Relaxed structures from a DFT study of these cases:
- an O vacancy near the interface of amorphous HfO2 on amorphous InGaZn4O7
- an O vacancy with added F near the interface of amorphous HfO2 on amorphous InGaZn4O7

They can include metastable forms and reference structures, such as a clean host or a free molecule. Learned potentials proposed many of the starting structures, and made any amorphous part.

A periodic cell (FGa11Hf40In11O156Zn44, charge +1), relaxed in r2SCAN:
263
Lattice="11 0 0 0 11 0 0 0 26.5684" pbc="T T T"
O 4.434 8.632 0.04
O 3.043 6.466 0.532
O 0.075 7.136 0.609
In 1.444 2.591 0.874
O 6.798 8.998 0.899
O 9.742 9.506 0.954
Zn 0.125 10.857 1.076
Zn 7.357 7.153 1.17
Zn 2.845 8.388 1.245
O 6.18 5.601 1.281
O 1.891 10.035 1.266
Zn 5.91 1.832 1.444
O 1.334 4.566 1.444
O 5.18 0.009 1.536
In 7.991 10.546 1.593
Zn 4.4 6.017 1.903
O 10.835 1.622 2.041
Zn 3.316 0.086 2.12
Zn 10.211 7.911 2.224
O 7.774 1.464 2.353
O 2.602 1.877 2.486
Zn 5.536 9.187 2.464
O 5.36 3.304 2.559
O 8.875 4.154 2.681
Zn 6.899 4.407 2.683
Ga 9.272 2.391 2.797
O 8.442 7.281 2.813
O 4.214 7.859 2.754
Zn 1.463 5.228 3.205
O 3.447 5.488 3.598
O 7.038 9.965 3.578
Zn 0.971 1.874 3.736
In 3.712 3.253 3.731
O 0.097 6.526 3.691
O 10.269 9.191 3.947
O 3.962 10.589 3.992
In 9.022 5.718 4.139
Zn 5.767 0.243 4.366
O 1.699 3.575 4.428
Zn 8.2 8.695 4.439
O 9.943 1.896 4.525
Ga 3.681 7.167 4.456
O 7.053 4.909 4.613
O 2.194 8.372 4.588
Zn 10.122 10.96 4.722
Ga 0.408 7.967 4.808
O 5.007 2.079 5.015
O 1.264 0.323 5.097
Ga 2.73 10.06 5.183
Zn 6.341 3.384 5.465
O 8.237 7.22 5.683
O 5.029 7.434 5.669
Zn 0.987 4.685 5.923
O 9.994 4.958 5.88
Zn 9.525 3.063 6.115
Zn 6.491 6.173 6.08
O 8.877 10.45 6.122
O 2.248 6.074 6.367
O 5.985 10.856 6.38
O 0.054 7.966 6.603
Ga 1.17 1.343 6.661
Zn 4.652 1.312 6.746
O 7.732 2.447 6.74
Zn 5.328 9.002 6.77
Ga 7.649 0.533 6.95
O 0.416 2.973 6.925
O 5.339 4.541 6.868
O 3.276 9.539 6.906
In 9.428 6.582 7.323
O 2.843 1.161 7.43
Zn 3.677 5.306 7.389
Zn 10.13 9.578 7.36
Zn 1.95 7.644 7.576
O 0.171 0.227 7.744
O 7.596 5.561 8.004
In 6.576 3.687 8.416
O 6.314 8.369 8.387
O 5.246 2.041 8.466
Ga 2.632 10.465 8.502
Zn 0.612 3.884 8.701
O 10.668 5.582 8.72
O 7.7 0.286 8.765
O 3.546 6.924 8.81
O 9.368 8.389 8.759
O 2.577 4.141 8.865
O 1.514 9.029 8.923
Zn 3.312 2.36 9.152
Ga 0.226 0.913 9.465
Zn 4.608 8.401 9.505
Zn 5.719 0.589 9.63
In 6.681 6.506 9.63
O 4.178 10.284 9.636
O 10.608 2.583 9.765
In 7.68 9.364 9.83
O 2.025 0.796 9.868
O 5.344 4.902 10.057
In 3.301 5.531 10.342
In 10.912 8.893 10.282
Zn 8.232 1.36 10.423
O 7.347 3.133 10.425
Ga 10.206 5.925 10.429
O 10.133 10.835 10.415
O 8.379 6.128 10.879
O 6.029 8.062 10.928
O 4.107 2.075 10.97
O 0.507 7.076 11.114
O 6.86 10.988 11.105
Zn 5.568 3.346 11.374
O 8.915 8.84 11.507
In 3.365 0.053 11.565
Zn 10.669 2.65 11.711
Zn 8.354 4.301 11.672
O 10.373 4.576 11.698
O 1.648 9.816 11.927
O 2.338 4.631 12.013
O 3.756 6.94 12.04
Zn 2.103 7.986 12.194
O 9.056 1.542 12.256
Zn 2.731 2.745 12.263
Zn 9.442 10.585 12.272
Zn 8.303 7.354 12.575
Ga 5.199 7.984 12.681
Zn 0.636 5.562 12.818
O 4.683 9.838 12.754
O 0.979 2.168 12.956
Zn 6.454 10.742 12.974
O 5.011 3.929 13.182
Zn 3.626 5.36 13.342
O 6.568 6.907 13.44
O 3.492 1.286 13.459
O 8.165 4.023 13.584
Zn 1.104 10.486 13.675
O 6.49 1.567 13.793
Ga 8.235 2.176 13.84
O 9.599 6.563 13.846
O 1.47 7.059 13.762
O 10.219 9.793 13.855
Zn 6.422 4.91 14.134
O 7.226 9.528 14.308
Zn 10.793 7.981 14.391
F 0.116 4.337 14.55
Hf 4.766 2.171 14.737
O 4.613 8.067 14.697
Zn 4.189 10.068 14.762
O 2.321 9.439 14.861
O 9.317 1.335 15.047
Hf 1.128 2.376 14.984
O 3.244 5.609 15.183
O 1.137 0.504 15.308
Hf 9.308 5.22 15.352
Hf 8.829 10.232 15.415
Hf 2.626 7.503 15.533
Hf 6.593 7.752 15.537
O 2.925 2.974 15.651
O 7.388 5.84 15.65
O 4.866 0.536 15.943
O 5.427 3.803 15.89
O 8.324 3.676 16.197
O 0.705 7.679 16.183
O 8.541 8.245 16.155
O 0.035 2.655 16.585
O 10.41 9.835 16.576
O 7.72 0.395 16.685
Hf 1.443 10.133 16.844
Hf 3.645 4.547 16.867
O 5.41 6.508 16.947
O 5.968 9.038 17.018
O 9.818 5.885 17.138
Hf 8.993 2.061 17.192
O 3.036 8.774 17.154
Hf 6.77 4.645 17.429
Hf 10.174 7.927 17.528
Hf 5.954 0.029 17.691
O 1.99 0.689 17.901
O 2.931 6.236 17.894
Hf 4.576 7.917 18.161
O 10.173 0.813 18.361
O 7.424 2.869 18.382
O 4.979 4.255 18.384
Hf 0.84 2.184 18.477
O 2.32 3.744 18.486
O 0.594 9.193 18.598
O 10.109 3.372 18.668
O 7.678 5.864 18.795
O 4.773 9.858 18.948
O 8.855 8.658 18.99
O 5.056 1.456 19.059
O 7.408 0.262 19.171
O 0.177 6.704 19.173
Hf 9.523 5.133 19.327
Hf 1.89 5.682 19.611
Hf 9.24 10.621 19.695
O 5.667 7.44 19.833
Hf 4.162 3.152 19.909
O 2.813 7.465 20.341
Hf 7.223 2.085 20.424
Hf 7.672 7.699 20.364
Hf 1.126 8.824 20.422
O 0.757 1.992 20.495
Hf 4.408 10.997 20.523
O 8.55 3.806 20.723
O 2.439 10.294 20.654
O 0.021 4.717 20.791
O 9.019 1.257 20.891
O 3.084 4.61 20.855
O 5.769 3.479 20.992
O 9.058 6.482 20.977
O 10.858 10.347 21.045
O 3.368 1.665 21.138
O 6.143 0.577 21.442
O 8.26 9.514 21.367
Hf 10.167 2.833 21.504
Hf 4.633 7.473 21.64
Hf 1.641 0.758 21.926
O 4.779 9.518 21.861
O 10.986 8.027 22.096
O 6.645 7.811 22.239
O 4.942 5.658 22.393
Hf 10.351 5.914 22.436
O 1.467 6.053 22.36
O 7.459 2.49 22.714
Hf 6.599 10.069 22.734
O 10.851 1.201 22.925
O 1.669 3.22 22.925
Hf 6.429 4.177 22.94
Hf 2.971 4.667 22.939
Hf 9.97 9.946 22.949
O 1.508 9.814 23.1
O 10.21 4.007 23.21
O 7.992 5.57 23.297
O 3.566 7.733 23.369
Hf 1.536 7.767 23.54
O 4.582 3.442 23.639
O 8.308 10.944 23.553
O 2.376 1.01 23.865
O 8.934 8.336 23.872
Hf 7.279 7.192 24.25
O 5.721 0.565 24.26
Hf 0.531 2.495 24.509
O 10.987 6.721 24.544
O 6.13 8.938 24.516
Hf 7.687 1.569 24.633
O 2.558 5.749 24.697
Hf 4.04 1.946 24.907
Zn 9.137 4.134 24.939
O 10.769 9.781 24.872
O 7.222 3.674 24.976
O 9.521 2.118 25.051
O 5.673 6.118 25.095
Hf 1.857 10.469 25.156
Hf 4.001 7.201 25.337
O 2.072 8.413 25.402
O 2.399 2.986 25.622
O 0.002 4.142 25.732
O 3.686 0.087 25.838
Hf 9.961 8.145 25.751
O 8.309 7.018 26.017
O 0.8 0.969 26.086
Hf 5.585 10.244 26.055
O 7.298 0.442 26.337
Zn 5.958 4.446 26.255
Hf 1.183 5.687 26.311
O 5.176 2.64 26.378

A periodic cell (FGa11Hf40In11O156Zn44, charge +1), relaxed in HSE06:
263
Lattice="11 0 0 0 11 0 0 0 26.5684" pbc="T T T"
O 4.385 8.587 0.103
O 10.945 7.106 0.547
O 2.942 6.453 0.623
In 1.513 2.503 0.834
O 6.758 8.948 0.919
O 9.709 9.488 0.887
Zn 0.155 10.784 1.045
Zn 7.333 7.086 1.106
O 6.158 5.533 1.315
Zn 5.897 1.768 1.427
O 1.298 4.459 1.443
Zn 2.854 8.355 1.412
O 1.858 9.954 1.472
O 5.159 10.954 1.519
In 7.971 10.489 1.57
O 10.885 1.579 2.003
Zn 4.411 6.021 1.96
Zn 3.317 0.043 2.166
Zn 10.171 7.911 2.184
O 7.829 1.413 2.273
O 2.641 1.855 2.46
Zn 5.524 9.134 2.511
O 5.416 3.199 2.602
Ga 9.313 2.344 2.74
O 8.899 4.104 2.666
Zn 6.92 4.35 2.691
O 8.431 7.22 2.778
O 4.207 7.799 2.86
Zn 1.477 5.154 3.192
O 3.456 5.403 3.595
O 7.038 9.938 3.579
Zn 0.99 1.829 3.708
In 3.745 3.197 3.731
O 0.117 6.489 3.66
O 10.248 9.151 3.932
O 3.973 10.569 4.026
In 9.053 5.673 4.105
Zn 5.77 0.196 4.423
O 1.732 3.511 4.418
Zn 8.2 8.63 4.39
O 9.957 1.863 4.483
O 7.103 4.858 4.614
Ga 3.602 7.032 4.59
O 2.178 8.344 4.59
Zn 10.12 10.93 4.718
Ga 0.397 7.933 4.78
O 1.269 0.294 5.098
O 5.017 2.064 5.052
Ga 2.722 10.018 5.181
Zn 6.372 3.351 5.489
O 8.277 7.172 5.659
O 5.035 7.379 5.691
O 10.047 4.933 5.845
Zn 1.049 4.658 5.89
Zn 6.517 6.14 6.043
Zn 9.566 3.034 6.082
O 8.903 10.438 6.137
O 2.371 6.072 6.221
O 5.991 10.832 6.416
O 0.085 7.927 6.59
Ga 1.196 1.32 6.658
Zn 4.679 1.316 6.791
O 7.768 2.411 6.755
Zn 5.309 8.948 6.81
O 0.464 2.961 6.92
O 5.384 4.509 6.893
O 3.249 9.482 6.908
Ga 7.666 0.499 6.962
In 9.468 6.541 7.288
O 2.863 1.116 7.417
Zn 3.727 5.322 7.426
Zn 10.162 9.553 7.356
Zn 2.011 7.668 7.545
O 0.167 0.239 7.743
O 7.662 5.512 7.997
In 6.607 3.662 8.425
O 6.282 8.335 8.404
O 5.248 2.038 8.534
Ga 2.658 10.45 8.503
Zn 0.655 3.881 8.698
O 10.698 5.574 8.7
O 3.524 6.877 8.745
O 7.683 0.251 8.774
O 9.371 8.39 8.761
O 2.61 4.157 8.902
O 1.499 9.05 8.937
Zn 3.32 2.367 9.206
Ga 0.261 0.922 9.457
Zn 5.767 0.518 9.602
In 6.744 6.503 9.565
Zn 4.572 8.319 9.632
O 4.202 10.255 9.635
O 2.06 0.791 9.839
O 10.687 2.596 9.803
In 7.697 9.358 9.839
O 5.388 4.938 10.065
In 10.883 8.942 10.269
O 7.374 3.122 10.426
In 3.346 5.548 10.386
Ga 10.242 5.928 10.403
O 10.113 10.912 10.418
Zn 8.27 1.353 10.476
O 8.431 6.121 10.853
O 6.251 8.054 10.902
O 6.916 0.026 11.137
O 4.022 2.163 11.068
O 0.486 7.116 11.093
Zn 5.553 3.364 11.355
In 3.375 0.047 11.535
O 3.758 7.336 11.548
O 8.996 8.895 11.51
Zn 8.432 4.287 11.614
Zn 10.735 2.634 11.747
O 10.464 4.582 11.698
O 1.596 9.95 11.977
O 2.446 4.74 12.123
Zn 2.095 8.12 12.079
Zn 9.462 10.635 12.294
O 9.091 1.606 12.376
Zn 2.712 2.704 12.449
Zn 8.28 7.404 12.498
Ga 5.204 8.027 12.529
O 4.769 9.817 12.632
Zn 0.729 5.672 12.728
O 0.97 1.907 12.997
Zn 6.435 10.859 13.007
O 5.125 3.967 13.215
O 6.52 7.015 13.375
O 3.759 0.982 13.456
O 8.211 4.165 13.544
O 1.494 7.204 13.68
Zn 1.081 10.835 13.715
Zn 3.44 4.918 13.839
O 6.63 1.661 13.92
Ga 8.349 2.344 13.949
Zn 6.469 5.103 13.897
O 9.535 6.701 13.859
O 10.192 9.974 13.967
Zn 10.794 8.089 14.319
O 7.169 9.554 14.314
O 2.835 3.123 14.461
F 0 4.473 14.631
O 4.517 8.132 14.64
Zn 4.081 10.284 14.582
Hf 4.793 2.249 14.706
O 2.231 9.699 14.905
Hf 0.928 2.569 15.029
O 9.695 2.063 15.225
Hf 9.137 5.34 15.31
Hf 2.604 7.695 15.4
O 3.013 5.725 15.521
Hf 6.461 7.851 15.5
Hf 8.771 10.11 15.485
O 1.049 0.76 15.586
O 7.196 5.914 15.572
O 4.813 0.681 16.011
O 4.984 3.779 16.078
O 0.667 7.859 16.12
O 8.078 3.804 16.215
O 8.48 8.252 16.151
O 7.704 0.524 16.452
O 10.313 9.911 16.738
O 1.669 3.29 16.794
Hf 1.375 10.209 16.914
O 5.372 6.616 17
O 5.911 9.135 16.989
O 9.764 5.967 17.064
Hf 8.777 2.159 17.227
Hf 3.273 4.586 17.196
O 2.954 8.748 17.152
Hf 6.542 4.737 17.384
Hf 5.895 0.087 17.646
Hf 10.229 7.907 17.56
O 1.935 0.684 18.093
O 10.209 3.502 18.094
Hf 4.49 7.938 18.194
O 10.156 1.013 18.294
O 7.247 2.882 18.326
O 2.957 6.234 18.367
Hf 0.87 2.272 18.535
O 4.85 4.295 18.509
O 7.656 5.829 18.722
O 0.571 9.191 18.666
O 8.837 8.646 18.936
O 4.731 9.93 18.927
O 7.486 0.285 18.97
O 5.115 1.515 19.2
O 2.297 3.808 19.161
Hf 9.524 5.1 19.199
O 0.148 6.626 19.166
Hf 9.317 10.615 19.58
O 5.623 7.449 19.842
Hf 4.182 3.257 20.103
Hf 1.782 5.664 20.092
Hf 7.182 2.012 20.305
Hf 7.663 7.702 20.294
O 8.609 3.642 20.412
Hf 4.383 0.013 20.546
O 0.595 2.025 20.531
Hf 1.151 8.896 20.508
O 2.42 10.407 20.633
O 2.699 7.545 20.681
O 8.945 1.138 20.832
O 10.895 4.659 20.775
O 8.939 6.394 20.945
O 10.84 10.381 21.037
O 5.887 3.431 21.111
O 3.351 1.712 21.169
O 3.486 4.924 21.216
O 8.324 9.528 21.271
O 6.165 0.535 21.427
Hf 9.963 2.747 21.598
Hf 4.691 7.391 21.693
Hf 1.587 0.83 21.884
O 4.728 9.455 21.857
O 10.95 7.945 22.039
O 6.71 7.982 22.163
O 1.371 5.881 22.331
Hf 10.174 5.889 22.484
O 5.728 5.885 22.629
O 7.835 2.541 22.685
Hf 6.602 10.034 22.704
O 1.657 3.105 22.904
Hf 9.91 9.864 22.868
O 10.817 1.131 22.981
Hf 6.512 4.071 22.986
O 1.53 9.685 22.971
Hf 2.853 4.564 23.143
O 10.264 3.936 23.232
O 8.246 5.481 23.45
O 3.566 7.331 23.368
Hf 1.526 7.657 23.459
O 4.58 3.469 23.622
O 8.287 10.882 23.551
O 2.446 0.91 23.764
O 8.847 8.263 23.778
Hf 7.104 7.086 24.103
O 5.718 0.601 24.23
Hf 0.457 2.459 24.533
O 10.94 6.715 24.479
O 6.069 8.903 24.488
Hf 7.728 1.489 24.651
O 2.422 5.676 24.811
O 10.761 9.689 24.769
Hf 4.066 1.853 24.859
Zn 9.09 4.145 24.919
O 7.144 3.56 24.973
Hf 1.834 10.41 24.988
O 9.502 2.093 25.152
O 5.594 6.109 25.241
O 2.126 8.399 25.267
O 2.36 2.918 25.526
Hf 3.896 7.135 25.451
O 10.946 4.114 25.742
Hf 9.844 8.1 25.652
O 3.654 0.011 25.781
O 8.183 7.006 25.908
O 0.826 0.881 26.033
Hf 5.546 10.161 26.071
O 7.267 0.363 26.307
Zn 5.882 4.39 26.272
O 5.072 2.596 26.393
Hf 1.076 5.636 26.391

A periodic cell (FGa11Hf40In11O156Zn44, charge +1), relaxed in HSE06:
263
Lattice="11 0 0 0 11 0 0 0 26.5684" pbc="T T T"
O 4.379 8.596 0.131
O 10.94 7.095 0.528
O 2.941 6.459 0.648
In 1.476 2.487 0.848
O 6.767 8.947 0.91
O 9.715 9.479 0.858
Zn 7.338 7.082 1.091
Zn 0.165 10.764 1.053
O 6.166 5.526 1.306
Zn 5.906 1.768 1.412
Zn 2.854 8.351 1.435
O 1.283 4.449 1.459
O 1.858 9.946 1.516
O 5.155 10.958 1.51
In 7.985 10.486 1.552
O 10.873 1.56 2.016
Zn 4.421 6.015 1.959
Zn 3.32 0.046 2.178
Zn 10.177 7.902 2.163
O 7.826 1.405 2.273
O 2.632 1.853 2.471
Zn 5.534 9.136 2.498
O 5.409 3.202 2.581
O 8.898 4.095 2.668
Zn 6.919 4.348 2.686
Ga 9.308 2.336 2.751
O 8.439 7.215 2.764
O 4.232 7.795 2.868
Zn 1.487 5.157 3.198
O 3.465 5.405 3.606
O 0.126 6.492 3.65
O 7.053 9.938 3.566
Zn 0.992 1.832 3.715
In 3.748 3.196 3.726
O 10.259 9.153 3.911
O 3.997 10.566 4.028
In 9.061 5.671 4.098
Zn 5.795 0.212 4.398
O 1.74 3.513 4.426
Zn 8.213 8.623 4.368
O 9.963 1.862 4.492
O 7.105 4.861 4.609
Ga 3.632 7.04 4.583
O 2.197 8.337 4.599
Zn 10.136 10.925 4.714
Ga 0.408 7.94 4.763
O 5.032 2.068 5.04
O 1.285 0.289 5.092
Ga 2.743 10.017 5.179
Zn 6.378 3.358 5.487
O 8.29 7.172 5.646
O 5.056 7.379 5.691
O 10.059 4.937 5.838
Zn 1.062 4.666 5.898
Zn 6.534 6.138 6.049
Zn 9.581 3.042 6.085
O 8.928 10.438 6.139
O 2.384 6.066 6.269
O 6.023 10.847 6.396
Ga 1.214 1.327 6.645
O 0.092 7.928 6.57
Zn 5.364 8.972 6.75
Zn 4.694 1.314 6.777
O 7.781 2.417 6.753
O 0.479 2.966 6.918
O 5.386 4.51 6.899
O 3.295 9.492 6.901
Ga 7.695 0.507 6.953
In 9.482 6.549 7.277
O 2.88 1.122 7.404
Zn 10.195 9.554 7.357
Zn 3.73 5.304 7.478
Zn 2.015 7.651 7.541
O 0.192 0.243 7.729
O 7.675 5.508 7.982
O 6.351 8.336 8.345
In 6.611 3.654 8.414
O 5.259 2.023 8.529
Ga 2.677 10.452 8.487
Zn 0.681 3.883 8.695
O 10.725 5.579 8.681
O 7.708 0.252 8.768
O 3.533 6.883 8.816
O 9.413 8.38 8.757
O 2.634 4.156 8.924
O 1.518 9.046 8.896
Zn 3.34 2.357 9.209
Ga 0.29 0.923 9.442
Zn 4.639 8.341 9.486
Zn 5.792 0.502 9.589
In 6.751 6.481 9.554
O 4.226 10.249 9.62
O 2.087 0.782 9.83
O 10.711 2.592 9.785
In 7.735 9.338 9.816
O 5.382 4.934 10.063
In 10.944 8.929 10.273
Zn 8.249 1.364 10.446
O 7.363 3.13 10.404
Ga 10.265 5.925 10.383
O 10.161 10.882 10.387
In 3.333 5.54 10.452
O 8.444 6.149 10.832
O 6.171 8.045 10.831
O 4.036 2.141 11.079
O 0.504 7.107 11.106
O 6.937 10.986 11.127
Zn 5.55 3.365 11.353
In 3.428 0.028 11.534
O 9 8.886 11.498
Zn 8.419 4.308 11.591
Zn 10.733 2.655 11.726
O 10.428 4.579 11.677
O 3.77 7.131 11.831
O 1.673 9.9 11.938
O 2.317 4.712 12.124
Zn 2.137 8.074 12.152
Zn 9.485 10.653 12.222
O 9.063 1.631 12.304
Zn 2.686 2.723 12.41
Zn 8.392 7.38 12.521
Ga 5.252 8.005 12.501
O 4.818 9.792 12.671
Zn 0.507 5.778 12.837
O 0.95 1.913 12.991
Zn 6.492 10.791 13.016
O 5.057 3.989 13.191
O 6.615 7.102 13.392
O 3.649 0.948 13.473
O 8.138 4.191 13.507
Zn 1.165 10.871 13.657
O 6.547 1.645 13.835
Ga 8.24 2.391 13.834
Zn 3.37 4.997 13.769
Zn 6.42 5.128 13.825
O 9.753 6.624 13.774
O 1.484 7.24 13.766
O 10.292 10.05 13.859
Zn 10.77 8.196 14.388
O 7.357 9.641 14.433
O 2.821 3.144 14.458
Zn 4.098 10.262 14.628
Hf 4.749 2.228 14.692
F 10.762 4.319 14.809
O 4.555 8.178 14.761
O 2.214 9.739 14.944
Hf 0.971 2.621 15.003
O 9.394 1.707 15.136
Hf 8.882 10.621 15.321
Hf 9.065 5.643 15.497
O 3.026 5.737 15.513
O 7.02 5.797 15.546
Hf 2.616 7.72 15.451
O 0.906 0.809 15.595
Hf 6.508 7.84 15.562
O 4.795 0.657 15.993
O 8.624 7.668 16.027
O 4.967 3.711 16.096
O 0.673 7.94 16.189
O 8.238 3.908 16.311
O 7.581 0.607 16.527
O 10.098 9.836 16.585
O 1.659 3.298 16.792
Hf 1.283 10.24 16.892
O 6.005 9.117 17.036
O 5.379 6.62 17.056
Hf 3.274 4.569 17.182
O 2.905 8.789 17.222
Hf 8.719 2.203 17.28
O 9.979 5.891 17.286
Hf 6.505 4.716 17.401
Hf 10.168 7.911 17.558
Hf 5.894 0.082 17.657
O 1.956 0.678 18.041
O 10.162 0.967 18.178
O 10.19 3.431 18.209
Hf 4.461 7.927 18.232
O 2.956 6.222 18.331
O 7.214 2.9 18.374
Hf 0.881 2.255 18.52
O 4.826 4.274 18.522
O 0.306 9.427 18.635
O 7.636 5.812 18.705
O 8.736 8.645 18.863
O 4.751 9.889 18.937
O 7.495 0.287 18.996
O 5.087 1.484 19.205
O 2.3 3.79 19.157
Hf 9.46 5.05 19.248
O 0.343 6.956 19.358
Hf 9.364 10.588 19.52
O 5.628 7.434 19.853
Hf 4.164 3.209 20.107
Hf 1.836 5.678 20.091
Hf 7.65 7.722 20.297
Hf 7.181 1.957 20.357
Hf 1.064 8.763 20.378
O 0.629 1.981 20.513
O 8.585 3.642 20.464
O 2.389 10.308 20.535
Hf 4.34 10.957 20.532
O 2.765 7.563 20.622
O 10.925 4.688 20.718
O 9 1.13 20.783
O 8.965 6.413 20.911
O 10.864 10.331 21.038
O 5.866 3.397 21.113
O 3.315 1.645 21.177
O 3.524 4.952 21.183
O 8.358 9.502 21.241
O 6.138 0.494 21.423
Hf 10.015 2.717 21.57
Hf 4.681 7.391 21.688
Hf 1.572 0.684 21.842
O 4.68 9.445 21.893
O 10.944 7.981 22.061
O 6.695 8 22.168
O 1.387 5.936 22.306
Hf 10.199 5.89 22.467
O 5.732 5.877 22.628
O 7.799 2.477 22.658
Hf 9.856 9.837 22.823
Hf 6.538 10.043 22.752
O 10.826 1.152 22.925
O 1.714 3.253 22.973
Hf 6.532 4.059 22.964
O 1.648 9.71 22.982
Hf 2.936 4.674 23.145
O 10.275 3.934 23.184
O 8.255 5.477 23.415
O 3.544 7.25 23.36
Hf 1.517 7.7 23.461
O 8.261 10.861 23.541
O 4.607 3.478 23.629
O 2.342 0.986 23.776
O 8.821 8.249 23.768
Hf 7.094 7.064 24.089
O 5.713 0.559 24.216
Hf 0.53 2.449 24.49
O 10.939 6.703 24.457
O 6.022 8.865 24.506
Hf 7.744 1.488 24.642
O 10.784 9.638 24.699
Hf 4.048 1.874 24.849
O 7.179 3.562 24.949
Zn 9.131 4.12 24.888
O 2.439 5.665 24.861
Hf 1.834 10.418 24.985
O 9.531 2.076 25.085
O 5.582 6.1 25.242
O 2.142 8.403 25.27
Hf 3.894 7.145 25.469
O 2.391 2.885 25.595
Hf 9.841 8.082 25.628
O 3.653 0.012 25.744
O 10.976 4.086 25.723
O 8.181 6.986 25.892
O 0.81 0.858 26.039
Hf 5.54 10.162 26.072
Zn 5.901 4.385 26.249
O 7.271 0.359 26.297
O 5.119 2.577 26.355
Hf 1.08 5.615 26.402
